Relaxed structures from a DFT study of an O vacancy holding one H in amorphous InGaZnO4 of low density (5.24 g/cm³)

They can include metastable forms and reference structures, such as a clean host or a free molecule. Learned potentials proposed many of the starting structures, and made any amorphous part.

A periodic cell (24 Ga, 1 H, 24 In, 95 O and 24 Zn atoms, charge +1), relaxed in r2SCAN:
168
Lattice="13.3354 0 0 0 13.3354 0 0 0 13.3354" pbc="T T T"
O 13.137 5.085 0.111
O 6.209 8.907 0.114
Ga 11.066 1.289 0.201
In 12.884 9.815 0.297
In 1.085 6.624 0.417
O 9.316 1.894 0.512
Zn 7.411 7.332 0.5
O 4.419 11.264 0.504
O 6.671 0.567 0.62
O 4.56 3.337 0.596
Ga 8.84 3.655 0.647
Ga 5.6 4.867 0.606
O 3.096 6.909 0.627
Zn 5.006 13 0.733
Zn 0.082 3.403 0.879
O 10.916 9.985 0.894
Ga 2.002 0.922 1.236
O 7.131 3.872 1.219
Zn 5.954 2.236 1.35
O 1.718 2.701 1.48
O 0.114 8.167 1.453
O 8.76 12.393 1.498
O 11.57 0.205 1.649
In 5.695 10.075 1.72
O 3.699 0.575 1.814
In 10.665 11.682 1.973
H 9.764 4.332 2.093
O 12.034 2.842 2.196
In 3.303 3.798 2.219
O 4.883 5.383 2.318
O 7.793 6.72 2.271
O 4.121 8.908 2.395
O 13.168 10.742 2.377
O 0.839 0.315 2.606
O 1.899 5.397 2.623
In 7.462 0.047 2.728
In 3.477 6.938 2.751
Ga 12.548 1.21 2.862
O 5.879 11.926 2.939
Ga 11.032 4.131 3.126
Ga 0.035 8.99 3.11
O 7.195 9.533 3.145
O 5.961 1.472 3.258
Zn 6.584 5.497 3.289
O 12.258 5.51 3.345
Ga 0.906 11.927 3.285
O 2.704 11.53 3.387
Ga 7.817 7.885 3.699
Ga 3.162 9.781 3.69
In 4.236 13.065 3.745
Ga 0.627 4.941 3.871
O 1.667 8.738 3.939
O 10.447 11.409 4.011
O 3.858 3.136 4.161
O 0.598 3.17 4.392
O 12.156 8.57 4.372
O 12.006 1.043 4.584
O 8.191 0.293 4.734
Ga 5.613 2.675 4.662
O 6.59 4.196 4.722
O 10.662 3.644 4.822
O 6.615 6.922 4.756
Zn 10.615 9.634 4.839
In 6.566 10.661 4.762
Zn 12.109 6.699 4.893
O 3.527 6.95 4.856
O 9.204 8.234 4.862
O 4.475 9.876 4.953
O 0.309 11.876 5.034
O 2.918 0.468 5.131
In 2.302 2.393 5.292
Ga 9.537 12.423 5.252
Zn 12.278 2.77 5.478
O 0.63 5.861 5.501
Zn 1.834 7.51 5.601
O 5.533 12.315 5.707
Ga 12.463 13.086 5.773
O 8.255 11.305 5.906
In 5.087 7.801 5.977
Zn 1.814 12.607 6.125
Ga 6.877 0.203 6.174
O 5.8 1.738 6.24
Ga 6.939 5.177 6.264
O 8.762 5.508 6.293
Ga 9.434 7.187 6.387
O 10.826 12.77 6.54
Zn 10.192 4.225 6.608
O 11.238 6.861 6.594
O 6.437 9.495 6.591
O 10.539 9.776 6.889
In 4.533 10.659 6.934
O 0.357 0.349 7.007
O 1.683 2.924 7.147
Zn 0.557 4.614 7.081
O 0.949 8.298 7.131
O 12.155 3.588 7.249
O 5.889 6.349 7.327
In 8.358 9.897 7.425
In 12.172 8.495 7.547
O 3.857 8.716 7.468
O 2.625 11.556 7.473
O 6.967 3.943 7.674
Zn 11.222 11.386 7.826
O 7.579 0.183 7.886
O 8.687 7.917 7.911
Zn 1.422 10.101 7.962
Ga 0.96 1.575 8.215
In 5.821 2.29 8.394
O 9.732 3.402 8.36
O 12.851 10.419 8.353
O 1.463 5.267 8.681
In 7.079 7.022 8.875
Ga 11.553 3.014 9.017
In 1.472 7.339 9.046
O 4.855 11.02 8.981
O 4.278 3.469 9.139
Ga 8.158 4.078 9.09
Zn 3.602 5.165 9.092
In 8.876 1.227 9.172
In 3.413 12.601 9.232
O 5.126 0.504 9.288
O 2.281 0.937 9.319
O 8.007 10.757 9.291
O 12.723 7.602 9.361
In 4.22 8.822 9.546
O 10.838 1.346 9.562
O 13.27 2.233 9.564
In 6.498 12.298 9.601
O 3.42 6.863 9.737
O 2.051 9.34 9.668
O 10.817 11.73 9.707
O 7.443 2.544 9.851
O 8.174 5.666 9.978
Zn 0.612 4.212 10.072
O 6.217 8.387 10.1
Zn 3.02 2.527 10.156
O 12.002 4.409 10.189
Zn 12.521 10.71 10.273
Ga 9.214 11.525 10.474
Zn 11.635 0.045 10.694
O 8.234 13.144 10.729
O 13.308 12.419 10.819
Ga 12.357 7.708 11.134
O 3.081 12.023 11.237
O 1.783 3.331 11.326
Zn 9.152 6.296 11.545
O 6.038 11.312 11.475
Zn 0.53 1.901 11.633
Zn 1.899 9.155 11.612
In 7.148 9.494 11.614
O 3.884 9.136 11.735
O 11.874 9.463 11.658
O 11.066 6.682 11.83
O 0.736 7.604 11.89
Ga 1.38 12.259 11.966
O 8.837 10.761 12.078
Ga 4.34 10.916 12.056
In 11.558 4.643 12.174
O 8.579 7.988 12.344
O 10.564 13.286 12.364
O 9.512 4.612 12.621
O 12.264 2.471 12.737
Zn 10.027 9.287 12.671
O 1.213 10.6 12.754
O 1.355 0.513 12.895
O 5.961 6.27 12.922
Zn 4.561 7.683 12.935
In 8.486 13.27 12.901

A periodic cell (24 Ga, 1 H, 24 In, 95 O and 24 Zn atoms, charge +1), relaxed in HSE06:
168
Lattice="13.3354 0 0 0 13.3354 0 0 0 13.3354" pbc="T T T"
O 13.156 5.084 0.111
O 6.202 8.906 0.132
Ga 11.063 1.302 0.203
In 12.882 9.843 0.306
In 1.075 6.642 0.388
O 9.318 1.929 0.503
Zn 7.396 7.32 0.512
O 4.455 11.268 0.485
O 6.644 0.601 0.6
O 4.543 3.355 0.628
Ga 5.581 4.878 0.625
Ga 8.844 3.686 0.651
O 3.065 6.925 0.658
Zn 4.985 13.019 0.732
Zn 0.077 3.409 0.908
O 10.916 10.03 0.869
O 7.13 3.893 1.187
Ga 1.995 0.925 1.25
Zn 5.964 2.266 1.353
O 0.088 8.164 1.417
O 1.72 2.701 1.501
O 8.71 12.446 1.463
O 11.531 0.198 1.644
In 5.686 10.079 1.725
O 3.682 0.558 1.835
In 10.579 11.699 1.939
H 9.759 4.346 2.111
O 12.028 2.826 2.212
In 3.296 3.802 2.244
O 4.872 5.398 2.332
O 7.793 6.735 2.287
O 4.132 8.906 2.411
O 13.218 10.715 2.362
O 0.809 0.295 2.583
In 7.43 0.057 2.732
O 1.915 5.384 2.67
In 3.463 6.942 2.769
Ga 12.52 1.182 2.857
O 5.861 11.945 2.939
Ga 11.03 4.114 3.143
Ga 0.05 8.973 3.082
O 7.188 9.566 3.146
O 5.98 1.508 3.252
Zn 6.557 5.544 3.326
Ga 0.907 11.918 3.28
O 12.258 5.482 3.367
O 2.7 11.517 3.394
Ga 7.817 7.918 3.693
Ga 3.164 9.771 3.698
In 4.213 13.042 3.748
Ga 0.63 4.934 3.896
O 1.679 8.706 3.908
O 10.419 11.405 3.97
O 3.856 3.135 4.173
O 12.165 8.568 4.336
O 0.61 3.174 4.431
O 12.009 1.03 4.582
O 8.187 0.284 4.722
Ga 5.614 2.686 4.666
O 6.568 4.22 4.746
O 6.611 6.975 4.746
O 10.643 3.616 4.827
Zn 10.628 9.632 4.823
In 6.551 10.673 4.766
Zn 12.117 6.711 4.891
O 3.542 6.974 4.866
O 9.211 8.236 4.852
O 4.464 9.899 4.963
O 0.315 11.879 5.025
O 2.913 0.47 5.121
Ga 9.536 12.414 5.231
In 2.313 2.39 5.304
Zn 12.27 2.758 5.478
O 0.63 5.863 5.512
Zn 1.834 7.506 5.599
O 5.54 12.322 5.71
Ga 12.47 13.079 5.769
O 8.256 11.3 5.883
In 5.105 7.801 5.987
Zn 1.816 12.606 6.128
Ga 6.878 0.216 6.167
O 5.803 1.749 6.24
Ga 6.955 5.152 6.298
O 8.767 5.516 6.301
Ga 9.436 7.196 6.379
O 10.834 12.737 6.512
Zn 10.184 4.212 6.613
O 11.238 6.887 6.587
O 6.438 9.507 6.575
O 10.548 9.769 6.88
In 4.536 10.649 6.94
O 0.358 0.353 6.997
Zn 0.562 4.599 7.085
O 0.951 8.3 7.136
O 1.699 2.91 7.153
O 12.156 3.577 7.254
O 5.931 6.356 7.326
In 8.358 9.903 7.396
O 3.896 8.71 7.477
O 2.631 11.55 7.473
In 12.177 8.495 7.556
O 6.976 3.925 7.696
Zn 11.211 11.376 7.833
O 7.568 0.231 7.882
O 8.683 7.934 7.895
Zn 1.417 10.101 7.978
Ga 0.965 1.565 8.215
In 5.836 2.275 8.406
O 9.736 3.411 8.375
O 12.843 10.41 8.369
O 1.466 5.264 8.684
In 7.102 7.033 8.875
Ga 11.554 3.004 9.019
In 1.48 7.334 9.038
O 4.853 11.024 8.97
Ga 8.165 4.073 9.108
Zn 3.583 5.138 9.096
In 8.866 1.222 9.182
O 4.3 3.453 9.152
O 8.018 10.827 9.212
In 3.423 12.589 9.229
O 5.132 0.495 9.301
O 2.29 0.914 9.302
O 12.738 7.596 9.351
O 10.822 1.34 9.546
In 4.229 8.799 9.547
O 13.269 2.215 9.556
In 6.491 12.286 9.599
O 3.422 6.854 9.716
O 2.069 9.321 9.661
O 10.803 11.731 9.714
O 7.455 2.542 9.869
O 8.178 5.671 9.971
Zn 0.621 4.186 10.063
O 6.235 8.395 10.087
Zn 3.055 2.481 10.159
O 12.013 4.376 10.21
Zn 12.505 10.726 10.286
Ga 9.191 11.519 10.464
Zn 11.607 0.042 10.698
O 8.22 13.14 10.745
O 13.292 12.429 10.854
Ga 12.379 7.707 11.122
O 3.083 12.008 11.229
O 1.807 3.308 11.303
O 6.045 11.272 11.447
Zn 9.169 6.288 11.544
Zn 1.904 9.155 11.603
In 7.14 9.456 11.641
Zn 0.55 1.902 11.654
O 3.891 9.131 11.729
O 11.9 9.447 11.667
O 11.089 6.678 11.806
O 0.761 7.579 11.855
O 8.842 10.669 12.009
Ga 4.353 10.908 12.043
Ga 1.387 12.257 11.967
In 11.58 4.654 12.179
O 8.574 7.952 12.37
O 10.524 13.323 12.363
O 9.55 4.624 12.638
Zn 10.043 9.254 12.657
O 1.202 10.596 12.739
O 12.28 2.466 12.757
In 8.459 0.053 12.893
O 1.389 0.505 12.9
O 5.931 6.274 12.936
Zn 4.538 7.684 12.957

A periodic cell (24 Ga, 24 In, 96 O and 24 Zn atoms), relaxed in r2SCAN:
168
Lattice="13.3354 0 0 0 13.3354 0 0 0 13.3354" pbc="T T T"
Ga 11.111 1.228 0.132
O 13.169 5.076 0.09
O 6.228 8.89 0.154
In 12.937 9.642 0.254
O 9.345 1.811 0.368
O 4.557 3.297 0.539
Zn 7.421 7.307 0.542
O 4.412 11.229 0.512
O 6.709 0.5 0.602
Ga 8.914 3.585 0.637
Ga 5.581 4.852 0.643
In 1.107 6.59 0.568
O 3.132 6.894 0.632
Zn 5.036 12.952 0.728
Zn 0.088 3.389 0.871
O 10.975 9.911 0.88
Ga 2.031 0.922 1.215
O 7.124 3.813 1.157
Zn 5.93 2.174 1.264
O 1.741 2.7 1.467
O 8.842 12.342 1.49
O 11.605 0.195 1.621
O 0.152 8.141 1.601
O 3.731 0.561 1.789
In 5.649 10.026 1.76
In 10.783 11.631 1.947
O 12.071 2.845 2.207
In 3.33 3.786 2.203
O 9.46 4.238 2.283
O 4.886 5.276 2.336
O 7.777 6.675 2.32
O 4.057 8.887 2.432
O 13.147 10.771 2.387
O 0.874 0.311 2.584
O 1.898 5.419 2.602
In 7.509 13.334 2.687
Ga 12.575 1.203 2.837
In 3.621 6.863 2.761
Zn 7.642 4.823 2.932
O 5.917 11.882 2.939
O 6.001 1.431 3.204
Ga 11.027 4.091 3.166
Ga 0.002 9.053 3.191
O 7.049 9.359 3.234
O 12.254 5.49 3.345
Ga 0.942 11.928 3.276
O 2.745 11.534 3.368
Ga 3.146 9.775 3.748
In 4.273 13.066 3.731
Ga 0.627 4.934 3.848
Ga 7.694 7.723 3.809
O 10.474 11.364 3.981
O 1.593 8.892 4.1
O 3.933 3.136 4.157
O 0.668 3.168 4.386
O 12.11 8.566 4.412
O 12.06 1.021 4.566
Ga 5.715 2.701 4.562
O 6.839 4.128 4.562
O 8.225 0.249 4.702
Zn 10.54 9.596 4.839
In 6.564 10.626 4.784
O 10.754 3.604 4.885
Zn 12.1 6.683 4.883
O 3.522 6.995 4.865
O 9.16 8.173 4.871
O 4.47 9.889 4.999
O 0.365 11.883 5.034
O 2.963 0.472 5.131
O 6.636 6.853 5.072
Ga 9.57 12.384 5.214
In 2.38 2.414 5.301
Zn 12.364 2.734 5.491
O 0.629 5.866 5.473
Zn 1.797 7.517 5.57
O 5.57 12.317 5.705
O 8.315 11.208 5.831
Ga 12.501 13.075 5.769
Ga 6.918 0.211 6.136
Ga 6.978 5.236 6.104
In 5.035 7.825 6.065
Zn 1.846 12.63 6.137
O 5.866 1.758 6.158
O 8.813 5.495 6.318
Ga 9.473 7.175 6.409
O 10.854 12.732 6.506
Zn 10.228 4.186 6.614
O 11.273 6.846 6.62
O 6.417 9.515 6.668
O 10.543 9.727 6.907
O 0.374 0.352 7.022
In 4.539 10.715 6.968
O 1.682 2.938 7.124
Zn 0.524 4.624 7.053
O 0.975 8.294 7.138
O 12.178 3.528 7.276
In 8.374 9.894 7.43
O 6.947 4.013 7.544
O 5.702 6.312 7.517
O 3.808 8.784 7.499
O 2.631 11.598 7.523
In 12.215 8.469 7.575
O 7.661 0.126 7.822
Zn 11.247 11.353 7.796
O 8.684 7.907 7.914
Zn 1.467 10.085 7.985
Ga 0.984 1.599 8.217
In 5.823 2.302 8.287
O 9.726 3.369 8.343
O 12.882 10.407 8.334
O 1.322 5.287 8.642
Zn 4.314 5.432 8.735
In 7.096 7.055 8.899
Ga 11.564 2.979 9.027
O 4.362 3.592 8.974
Ga 8.143 4.101 8.978
In 1.572 7.284 8.977
O 4.843 11.036 9.025
In 8.876 1.232 9.133
O 5.196 0.487 9.177
O 2.391 1.089 9.282
O 8.031 10.747 9.294
In 3.427 12.684 9.259
O 12.816 7.615 9.408
O 10.835 1.321 9.547
O 13.276 2.19 9.586
In 4.235 8.847 9.573
In 6.525 12.279 9.593
O 7.414 2.56 9.722
O 3.529 6.844 9.663
O 2.054 9.283 9.701
O 10.841 11.715 9.67
Zn 3.018 2.843 10.006
O 8.163 5.647 9.95
Zn 0.577 4.271 10.059
O 6.237 8.413 10.132
O 11.966 4.379 10.194
Zn 12.541 10.695 10.256
Ga 9.25 11.524 10.462
Zn 11.691 0.028 10.641
O 8.259 13.142 10.705
O 0.034 12.404 10.753
Ga 12.357 7.712 11.149
O 3.093 12.034 11.243
O 1.782 3.404 11.284
O 6.054 11.317 11.493
Zn 0.595 1.924 11.596
Zn 9.142 6.251 11.555
Zn 1.912 9.149 11.636
O 11.83 9.471 11.612
In 7.162 9.496 11.662
O 11.062 6.669 11.818
O 3.898 9.131 11.754
Ga 1.379 12.253 11.973
O 8.854 10.771 12.076
Ga 4.347 10.918 12.055
In 11.56 4.63 12.185
O 0.613 7.783 12.168
O 10.644 13.19 12.321
O 8.582 7.967 12.362
O 9.511 4.548 12.556
O 12.304 2.448 12.723
Zn 10.039 9.273 12.665
O 1.214 10.61 12.772
O 1.373 0.523 12.873
Zn 4.581 7.655 12.932
In 8.549 13.206 12.885
O 5.983 6.252 12.951

A periodic cell (24 Ga, 1 H, 24 In, 95 O and 24 Zn atoms, net moment 1 μB), relaxed in r2SCAN:
168
Lattice="13.3354 0 0 0 13.3354 0 0 0 13.3354" pbc="T T T"
Ga 11.147 1.238 0.069
O 6.216 8.865 0.178
O 13.011 5.245 0.322
In 12.937 9.834 0.345
O 9.38 1.891 0.377
In 11.097 6.152 0.436
Zn 7.56 7.269 0.416
Zn 0.022 3.384 0.491
In 1.178 6.606 0.498
O 4.426 11.239 0.519
O 4.568 3.326 0.627
Ga 5.612 4.843 0.632
O 6.677 0.539 0.656
Ga 8.879 3.615 0.658
O 3.187 6.851 0.693
Zn 4.989 12.982 0.748
O 10.966 10.004 0.933
Ga 2.053 1.009 1.186
O 7.157 3.833 1.29
Zn 5.933 2.198 1.383
O 1.682 2.786 1.378
O 0.111 8.147 1.504
O 11.592 0.19 1.586
O 8.776 12.393 1.55
O 3.736 0.632 1.842
In 5.687 10.039 1.76
In 10.692 11.705 1.997
O 12.089 2.855 2.079
In 3.277 3.785 2.238
H 9.724 4.239 2.17
O 7.817 6.689 2.297
O 4.937 5.332 2.372
O 13.245 10.742 2.405
O 0.887 0.331 2.528
O 4.106 8.892 2.463
O 1.947 5.424 2.716
In 7.456 0.025 2.758
Ga 12.588 1.229 2.751
In 3.575 6.898 2.837
O 5.887 11.895 2.968
Ga 11.074 4.048 3.076
Zn 6.756 5.307 3.162
Ga 0.059 9.002 3.158
O 7.124 9.428 3.232
O 5.959 1.452 3.313
Ga 0.958 11.973 3.279
O 12.242 5.472 3.405
O 2.749 11.542 3.41
Ga 7.814 7.808 3.762
Ga 3.162 9.787 3.752
In 4.248 13.095 3.767
Ga 0.632 4.919 3.901
O 1.675 8.741 4.018
O 10.524 11.417 4.029
O 3.852 3.153 4.206
O 0.615 3.146 4.402
O 12.151 8.57 4.387
O 12.034 1.009 4.477
Ga 5.613 2.697 4.684
O 10.607 3.488 4.716
O 6.676 4.165 4.695
O 8.17 0.244 4.781
In 6.571 10.665 4.793
Zn 12.139 6.706 4.929
O 6.636 6.849 4.905
O 9.237 8.149 4.886
Zn 10.594 9.63 4.872
O 3.588 6.947 4.951
O 4.476 9.892 5.016
O 0.363 11.911 5.031
O 2.935 0.497 5.172
Ga 9.56 12.407 5.257
In 2.298 2.419 5.381
Zn 12.27 2.711 5.425
O 0.631 5.826 5.549
Zn 1.85 7.467 5.634
O 5.523 12.323 5.711
Ga 12.486 13.112 5.73
O 8.382 11.124 5.781
In 5.107 7.913 6.042
Ga 6.835 0.223 6.202
Ga 6.924 5.322 6.176
Zn 1.814 12.646 6.175
O 5.782 1.757 6.271
Zn 10.096 4.089 6.444
O 8.761 5.5 6.419
Ga 9.503 7.167 6.448
O 10.863 12.779 6.526
O 11.298 6.873 6.643
O 6.444 9.565 6.669
O 0.365 0.489 6.942
O 10.593 9.781 6.917
In 4.526 10.745 6.999
O 1.68 2.991 7.232
O 12.019 3.562 7.157
Zn 0.41 4.606 7.194
O 0.987 8.241 7.179
O 5.953 6.521 7.517
O 3.838 8.795 7.494
In 8.397 9.94 7.471
O 2.596 11.602 7.543
O 6.665 4.077 7.579
In 12.223 8.516 7.599
Zn 11.28 11.408 7.83
O 7.622 13.24 7.823
O 8.773 7.959 7.948
Zn 1.504 10.031 8.028
O 9.499 3.108 8.056
Ga 0.912 1.639 8.29
In 5.54 2.361 8.399
O 12.921 10.447 8.377
Zn 4.609 5.552 8.534
Ga 8.043 3.99 8.804
Ga 11.348 2.913 8.881
O 4.137 3.785 8.921
O 1.044 5.164 8.941
O 5.084 0.457 9.11
In 8.752 1.155 9.063
In 7.343 7.068 9.106
In 1.517 7.191 9.06
O 4.795 11.026 9.052
In 3.308 12.723 9.299
O 10.728 1.23 9.436
O 12.765 7.624 9.405
O 8.024 10.699 9.371
O 13.086 2.341 9.499
O 3.527 6.743 9.533
O 2.034 0.969 9.574
O 7.281 2.511 9.639
In 4.247 8.775 9.57
In 6.458 12.246 9.595
O 2.072 9.194 9.709
O 10.828 11.702 9.701
Zn 2.5 3.94 9.799
O 8.374 5.454 9.838
O 11.328 4.335 10.072
O 6.247 8.36 10.194
Zn 12.535 10.752 10.295
Zn 13.18 4.31 10.439
Ga 9.227 11.587 10.493
Zn 11.657 0.115 10.668
O 8.161 13.163 10.691
O 13.3 12.434 10.911
Zn 9.993 5.355 11.005
Ga 12.457 7.779 11.172
O 3.072 11.905 11.21
O 1.427 3.675 11.321
Zn 0.868 1.795 11.368
O 6.048 11.308 11.511
Zn 1.936 9.165 11.649
In 7.198 9.527 11.704
O 11.945 9.517 11.709
O 11.114 6.772 11.786
O 3.921 9.08 11.761
O 0.795 7.619 11.991
Ga 1.417 12.251 12.003
Ga 4.354 10.873 12.066
O 8.845 10.928 12.154
O 10.533 13.229 12.292
O 8.635 8.139 12.392
O 12.556 2.084 12.627
Zn 10.048 9.387 12.693
O 1.678 0.531 12.805
O 1.275 10.602 12.816
O 9.597 4.868 12.934
In 8.497 13.198 12.908
O 6.018 6.23 12.953
Zn 4.634 7.663 12.993

A periodic cell (24 Ga, 1 H, 24 In, 95 O and 24 Zn atoms, net moment 1 μB), relaxed in HSE06:
168
Lattice="13.3354 0 0 0 13.3354 0 0 0 13.3354" pbc="T T T"
Ga 11.144 1.23 0.069
O 6.2 8.877 0.192
O 13.022 5.247 0.338
In 12.934 9.862 0.349
O 9.383 1.89 0.363
In 11.102 6.132 0.419
Zn 7.536 7.279 0.435
Zn 0.02 3.38 0.52
In 1.161 6.626 0.46
O 4.454 11.237 0.504
O 6.666 0.537 0.643
Ga 8.877 3.61 0.617
O 4.56 3.338 0.659
Ga 5.62 4.843 0.65
O 3.147 6.882 0.715
Zn 4.969 12.994 0.737
O 10.972 10.049 0.922
Ga 2.045 1.005 1.192
O 7.161 3.819 1.217
Zn 5.955 2.208 1.366
O 1.691 2.778 1.396
O 0.104 8.158 1.467
O 8.744 12.419 1.54
O 11.562 0.178 1.589
In 5.677 10.043 1.771
O 3.719 0.609 1.852
In 10.634 11.717 1.991
O 12.088 2.84 2.098
H 9.733 4.265 2.153
In 3.275 3.784 2.255
O 7.797 6.714 2.319
O 4.918 5.355 2.373
O 13.287 10.723 2.397
O 0.865 0.311 2.508
O 4.121 8.887 2.485
Ga 12.569 1.205 2.748
In 7.429 0.025 2.76
O 1.964 5.403 2.755
In 3.541 6.906 2.843
O 5.872 11.902 2.978
Ga 11.066 4.039 3.076
Ga 0.077 8.988 3.132
O 7.119 9.456 3.244
O 5.965 1.466 3.308
Zn 6.67 5.418 3.251
Ga 0.965 11.965 3.275
O 12.243 5.444 3.43
O 2.75 11.531 3.422
Ga 7.825 7.843 3.767
Ga 3.168 9.779 3.763
In 4.233 13.086 3.762
Ga 0.633 4.908 3.917
O 1.689 8.712 3.99
O 10.488 11.402 4.009
O 3.851 3.144 4.213
O 0.626 3.145 4.433
O 12.165 8.561 4.352
O 12.041 0.995 4.476
Ga 5.614 2.696 4.689
O 10.588 3.464 4.707
O 6.642 4.186 4.721
O 8.165 0.233 4.769
In 6.562 10.676 4.805
Zn 12.152 6.711 4.929
O 6.647 6.862 4.907
O 9.243 8.157 4.89
Zn 10.623 9.621 4.868
O 3.603 6.966 4.953
O 4.47 9.898 5.033
O 0.369 11.913 5.023
O 2.936 0.497 5.162
Ga 9.555 12.398 5.252
In 2.307 2.412 5.384
Zn 12.26 2.707 5.411
O 0.637 5.825 5.555
Zn 1.851 7.46 5.634
O 5.529 12.321 5.725
Ga 12.495 13.106 5.728
O 8.362 11.147 5.801
In 5.118 7.914 6.045
Ga 6.839 0.225 6.201
Ga 6.933 5.318 6.202
Zn 1.82 12.643 6.175
O 5.791 1.76 6.276
Zn 10.074 4.063 6.434
O 8.768 5.508 6.414
Ga 9.51 7.172 6.448
O 10.874 12.751 6.504
O 11.304 6.9 6.638
O 6.452 9.556 6.651
O 0.367 0.472 6.944
O 10.6 9.772 6.916
In 4.53 10.736 7.006
O 12.014 3.551 7.15
O 1.689 2.966 7.231
Zn 0.416 4.583 7.194
O 0.993 8.244 7.185
O 5.969 6.515 7.518
O 3.879 8.789 7.509
In 8.396 9.935 7.455
O 2.608 11.598 7.543
O 6.675 4.075 7.6
In 12.232 8.516 7.611
Zn 11.272 11.397 7.836
O 7.614 13.285 7.831
O 8.766 7.964 7.938
Zn 1.5 10.038 8.044
O 9.492 3.111 8.062
Ga 0.915 1.62 8.289
In 5.558 2.355 8.412
O 12.914 10.435 8.391
Zn 4.616 5.545 8.536
Ga 8.048 3.994 8.821
Ga 11.348 2.907 8.871
O 4.159 3.773 8.923
O 1.064 5.171 8.929
O 4.805 11.042 9.04
O 5.094 0.465 9.133
In 8.744 1.166 9.078
In 7.351 7.078 9.101
In 1.521 7.193 9.058
O 8.031 10.737 9.323
In 3.328 12.72 9.297
O 10.712 1.235 9.432
O 12.774 7.622 9.402
O 13.085 2.326 9.485
O 3.528 6.741 9.52
O 2.036 0.937 9.558
In 4.256 8.759 9.574
In 6.46 12.248 9.59
O 7.288 2.521 9.659
O 2.09 9.181 9.703
O 10.817 11.705 9.705
Zn 2.52 3.943 9.797
O 8.374 5.471 9.83
O 11.339 4.325 10.057
O 6.265 8.368 10.185
Zn 12.521 10.768 10.307
Zn 13.199 4.296 10.402
Ga 9.21 11.591 10.484
Zn 11.638 0.115 10.667
O 8.152 13.166 10.697
O 13.293 12.444 10.925
Zn 10.012 5.356 10.987
Ga 12.461 7.783 11.167
O 3.078 11.899 11.203
O 1.437 3.662 11.306
Zn 0.88 1.794 11.384
O 6.051 11.284 11.486
Zn 1.941 9.164 11.642
In 7.19 9.517 11.728
O 11.955 9.511 11.717
O 11.126 6.774 11.785
O 3.926 9.079 11.754
O 0.809 7.6 11.951
Ga 1.425 12.252 11.991
Ga 4.363 10.868 12.056
O 8.834 10.918 12.132
O 10.513 13.236 12.291
O 8.625 8.152 12.424
O 12.566 2.068 12.654
Zn 10.047 9.399 12.693
O 1.698 0.52 12.809
O 1.26 10.603 12.794
O 9.626 4.848 12.912
In 8.487 13.223 12.901
O 5.995 6.235 12.971
Zn 4.616 7.664 13.011
